Relaxed structures: Y2Ga2Ge2N

Hydrostatic pressure was applied to Y2Ga2Ge2N. The atoms and the lattice relaxed at each pressure.

Y2Ga2Ge2N (I4/mmm), at 2.5 GPa, relaxed in r2SCAN (VASP):
{"group": "I4/mmm", "cell": {"a": 4.225, "c": 14.338}, "sites": [["Ga", "4c", 0, 0.5, 0], ["Ge", "4e", 0, 0, 0.369], ["N", "2a", 0, 0, 0], ["Y", "4e", 0, 0, 0.1595]]}

Y2Ga2Ge2N (I4/mmm), at 2.5 GPa, relaxed in PBEsol (VASP):
{"group": "I4/mmm", "cell": {"a": 4.194, "c": 14.208}, "sites": [["Ga", "4c", 0, 0.5, 0], ["Ge", "4e", 0, 0, 0.3688], ["N", "2a", 0, 0, 0], ["Y", "4e", 0, 0, 0.1601]]}

Y2Ga2Ge2N (I4/mmm), at 5 GPa, relaxed in r2SCAN (VASP):
{"group": "I4/mmm", "cell": {"a": 4.188, "c": 14.232}, "sites": [["Ga", "4c", 0, 0.5, 0], ["Ge", "4e", 0, 0, 0.369], ["N", "2a", 0, 0, 0], ["Y", "4e", 0, 0, 0.1605]]}

Y2Ga2Ge2N (I4/mmm), at 5 GPa, relaxed in PBEsol (VASP):
{"group": "I4/mmm", "cell": {"a": 4.157, "c": 14.11}, "sites": [["Ga", "4c", 0, 0.5, 0], ["Ge", "4e", 0, 0, 0.3687], ["N", "2a", 0, 0, 0], ["Y", "4e", 0, 0, 0.1611]]}

Y2Ga2Ge2N (I4/mmm), at 7.5 GPa, relaxed in r2SCAN (VASP):
{"group": "I4/mmm", "cell": {"a": 4.156, "c": 14.138}, "sites": [["Ga", "4c", 0, 0.5, 0], ["Ge", "4e", 0, 0, 0.3691], ["N", "2a", 0, 0, 0], ["Y", "4e", 0, 0, 0.1613]]}

Y2Ga2Ge2N (I4/mmm), at 7.5 GPa, relaxed in PBEsol (VASP):
{"group": "I4/mmm", "cell": {"a": 4.123, "c": 14.02}, "sites": [["Ga", "4c", 0, 0.5, 0], ["Ge", "4e", 0, 0, 0.3687], ["N", "2a", 0, 0, 0], ["Y", "4e", 0, 0, 0.1618]]}
